Relaxed surfaces of Na3In2P3O12 (C2/c)

Miller indices refer to the conventional cell with roughly a = 12.4 Å, b = 12.8 Å, c = 6.6 Å, beta = 114.2°. A slab's termination, or an adsorbate's site, needn't be the most stable one. Unless it was free, the lattice is the bulk crystal's, which may come from another functional.

A (110) slab (8 In, 12 Na, 48 O and 12 P atoms), relaxed in r2SCAN:
80
Lattice="6.6056 0 0 2.5466 8.5528 0 0 0 31.6782" pbc="T T F"
O 3.417 4.507 7.577
O 5.998 4.437 7.688
Na 3.417 7.864 7.73
In 1.386 4.592 8.348
P 4.675 4.729 8.48
O 6.439 1.256 8.565
O 8.326 6.669 8.583
O 4.716 6.254 8.816
O 1.669 2.876 9.391
O 2.029 0.493 9.492
P 0.893 1.547 9.587
Na 4.315 1.565 9.593
O 4.571 3.892 9.741
P 8.063 6.816 10.106
O 6.94 7.822 10.337
O 7.73 5.395 10.594
In 4.928 7.291 10.605
O 2.709 7.366 10.846
O 6.901 1.668 11.026
Na 2.527 3.637 11.547
Na 5.772 3.671 11.631
O 4.08 1.963 12.124
O 4.933 5.868 12.136
O 2.346 0.134 12.397
In 0.119 0.245 12.558
P 3.641 0.791 12.971
O 7.281 8.252 13.071
O 7.34 3.504 13.39
P 4.208 5.92 13.5
O 3.53 4.534 13.609
Na 7.503 5.927 13.551
O 3.097 6.976 13.636
O 3.33 1.216 14.443
O 6.649 1.279 14.432
O 5.283 6.222 14.561
P 6.944 2.792 14.664
In 3.446 3.203 15.217
O 5.654 3.435 15.273
Na 4.201 8.378 15.677
O 1.428 2.863 15.757
O 7.724 5.69 15.921
Na 4.951 0.175 16.002
O 3.498 5.117 16.405
In 5.706 5.35 16.461
P 2.209 5.76 17.015
O 3.87 2.331 17.117
O 2.504 7.274 17.246
O 5.822 7.336 17.236
O 6.055 1.576 18.042
Na 1.65 2.626 18.127
O 5.623 4.019 18.069
P 4.945 2.633 18.178
O 1.812 5.048 18.289
O 1.871 0.301 18.607
P 5.511 7.762 18.707
In 9.033 8.307 19.121
O 6.806 8.418 19.281
O 4.22 2.684 19.542
O 5.073 6.59 19.554
Na 3.38 4.882 20.047
Na 6.625 4.916 20.131
O 2.252 6.885 20.652
O 6.443 1.187 20.832
In 4.224 1.262 21.073
O 1.422 3.158 21.084
O 2.212 0.731 21.341
P 1.089 1.736 21.572
O 4.581 4.661 21.937
Na 4.837 6.988 22.085
P 8.259 7.006 22.091
O 7.123 8.06 22.187
O 7.483 5.676 22.287
O 4.436 2.299 22.862
O 0.826 1.883 23.095
O 2.714 7.297 23.113
P 4.477 3.824 23.198
In 7.766 3.96 23.331
Na 5.735 0.688 23.949
O 3.155 4.116 23.991
O 5.735 4.046 24.101

A (310) slab (12 In, 18 Na, 72 O and 18 P atoms), relaxed in r2SCAN with the first 48 atoms held:
120
Lattice="6.6056 0 0 2.5466 20.003 0 0 0 26.9263" pbc="T T F"
O 6.069 10.931 11.351
O 7.846 12.836 11.466
O 3.285 9.853 11.596
Na 6.745 15.277 11.585
O 4.354 1.118 11.698
Na 3.442 15.697 11.71
O 2.34 18.138 11.829
O 1.571 0.04 11.944
O 4.888 6.416 12.068
In 2.675 6.565 12.233
O 1.051 2.991 12.253
P 6.18 7.266 12.308
P 3.442 18.844 12.642
Na 6.745 18.87 12.649
O 7.267 6.294 12.825
O 3.675 12.935 12.915
O 4.543 17.809 12.939
O 4.874 3.761 13.046
P 2.878 9.762 13.047
O 1.585 10.606 13.31
In 5.977 10.391 13.367
O 5.062 14.934 13.436
O 8.365 14.976 13.449
Na 2.547 1.614 13.463
Na 5.849 1.614 13.463
O 2.578 8.297 13.49
O 5.88 8.254 13.477
O 6.054 12.625 13.617
In 1.662 12.84 13.559
P 4.762 13.468 13.879
O 2.766 19.469 13.88
O 3.096 5.421 13.987
O 3.964 10.296 14.011
O 6.978 16.937 14.101
Na 0.895 4.361 14.277
P 4.198 4.387 14.285
P 8.065 15.965 14.619
O 4.042 0.237 14.673
In 4.965 16.666 14.693
O 2.752 16.815 14.858
O 3.522 3.188 14.983
O 5.3 5.092 15.097
O 0.739 2.11 15.228
Na 4.198 7.533 15.217
Na 7.501 7.954 15.341
O 4.354 13.377 15.33
O 6.399 10.395 15.461
O 1.571 12.299 15.575
O 2.265 16.762 8.014
O 7.501 14.565 8.144
O 5.601 16.868 8.087
O 2.384 6.053 8.158
Na 3.223 3.865 8.374
O 4.276 7.852 8.358
O 3.384 14.482 8.515
In 5.483 14.747 8.712
P 2.105 15.368 8.669
Na 6.796 6.374 8.921
P 3.497 6.707 8.962
O 3.595 0.711 9.289
O 4.545 5.564 9.3
O 7.613 11.393 9.449
P 5.357 17.447 9.471
O 4.159 18.476 9.503
In 8.6 18.014 9.71
O 6.026 0.315 9.824
O 1.742 2.722 9.824
O 5.048 2.667 9.834
In 1.629 0.65 9.996
Na 4.867 9.146 10.106
Na 1.609 9.278 10.081
O 5.722 13.082 10.077
O 6.555 18.148 10.127
P 4.726 1.212 10.219
O 8.467 15.745 10.169
O 2.839 7.292 10.291
O 5.045 16.183 10.338
O 6.983 4.706 10.512
P 6.842 12.055 10.555
Na 3.398 12.208 10.654
P 1.447 3.717 10.993
In 4.961 4.427 11.032
O 6.593 7.971 11.035
O 2.751 4.547 11.217
O 4.889 18.684 15.709
O 7.653 15.259 15.891
In 2.679 18.804 15.894
P 6.193 19.513 15.933
Na 4.242 11.023 16.272
P 7.403 11.176 16.371
O 7.263 18.524 16.414
O 2.595 7.048 16.588
O 4.8 15.938 16.636
P 0.367 2.015 16.707
O 1.084 5.082 16.799
O 5.778 7.486 16.758
O 1.918 10.149 16.849
Na 6.031 13.952 16.845
Na 2.773 14.084 16.82
In 3.464 2.577 16.931
O 3.351 0.505 17.102
O 6.651 0.56 17.092
O 5.672 2.912 17.103
In 5.646 5.217 17.217
O 3.481 4.755 17.423
P 2.282 5.783 17.455
O 6.633 11.838 17.477
O 1.499 2.517 17.637
O 3.094 17.666 17.626
P 4.142 16.523 17.964
Na 7.45 16.857 18.005
In 2.157 8.484 18.215
P 5.534 7.863 18.257
O 4.256 8.748 18.412
O 3.364 15.378 18.569
Na 4.417 19.366 18.552
O 2.039 6.363 18.839
O 6.744 8.666 18.782
O 5.256 17.177 18.768
O 5.375 6.468 18.913

A (100) slab (8 In, 12 Na, 48 O and 12 P atoms), relaxed in r2SCAN with the first 32 atoms held:
80
Lattice="6.6056 0 0 0 12.7861 0 0 0 25.6413" pbc="T T F"
In 6.478 1.995 11.005
In 3.175 10.791 11.005
P 2.972 1.302 11.133
O 4.264 2.185 11.121
O 0.961 10.601 11.121
P 6.275 11.484 11.133
O 6.401 4.208 11.4
P 1.087 5.091 11.388
P 4.39 7.695 11.388
O 3.098 8.578 11.4
In 4.187 4.398 11.516
In 0.884 8.388 11.516
O 2.174 4.306 12.161
O 0.787 6.371 12.229
O 4.09 6.415 12.229
O 5.477 8.48 12.161
O 2.564 0.977 12.55
O 5.867 11.809 12.55
O 6.386 1.941 13.091
O 3.084 10.845 13.091
O 4.609 3.8 13.522
O 1.306 8.987 13.522
Na 0.756 0 14.101
Na 4.059 0 14.101
Na 2.408 2.865 14.101
P 5.71 2.892 14.101
Na 5.71 6.174 14.101
Na 2.408 6.612 14.101
P 2.408 9.894 14.101
Na 5.71 9.921 14.101
O 0.206 3.8 14.68
O 3.509 8.987 14.68
O 5.845 4.509 7.458
O 2.542 8.277 7.458
O 3.908 2.761 7.755
O 0.605 10.025 7.755
P 5.029 3.607 8.351
P 1.726 9.179 8.351
Na 1.713 3.427 8.458
Na 5.015 9.359 8.458
Na 4.691 0.772 8.625
Na 1.388 12.014 8.625
Na 6.386 6.309 8.719
Na 3.083 6.477 8.719
O 6.058 2.583 9.01
O 2.755 10.203 9.01
O 4.357 4.55 9.443
O 1.054 8.236 9.443
O 1.496 5.389 9.964
O 4.799 7.397 9.964
O 3.25 0.023 10.284
O 6.553 12.763 10.284
O 1.888 2.093 10.372
O 5.191 10.693 10.372
O 5.049 1.936 15.124
O 1.746 10.85 15.124
O 1.938 1.196 15.615
O 5.241 11.59 15.615
O 2.771 4.299 15.671
O 6.074 8.488 15.671
O 0.693 6.408 16.139
O 3.996 6.378 16.139
In 0.843 4.386 16.697
In 4.145 8.401 16.697
P 3.587 5.01 16.778
P 0.285 7.776 16.778
P 1.738 1.351 17.103
O 4.916 4.22 17.112
O 1.613 8.566 17.112
P 5.04 11.435 17.103
In 4.879 1.998 17.192
In 1.576 10.788 17.192
O 0.463 2.346 17.376
O 3.766 10.44 17.376
O 1.437 0.014 17.784
O 2.889 2.114 17.777
O 6.192 10.672 17.777
O 4.739 12.773 17.784
O 2.597 5.125 17.936
O 5.9 7.661 17.936
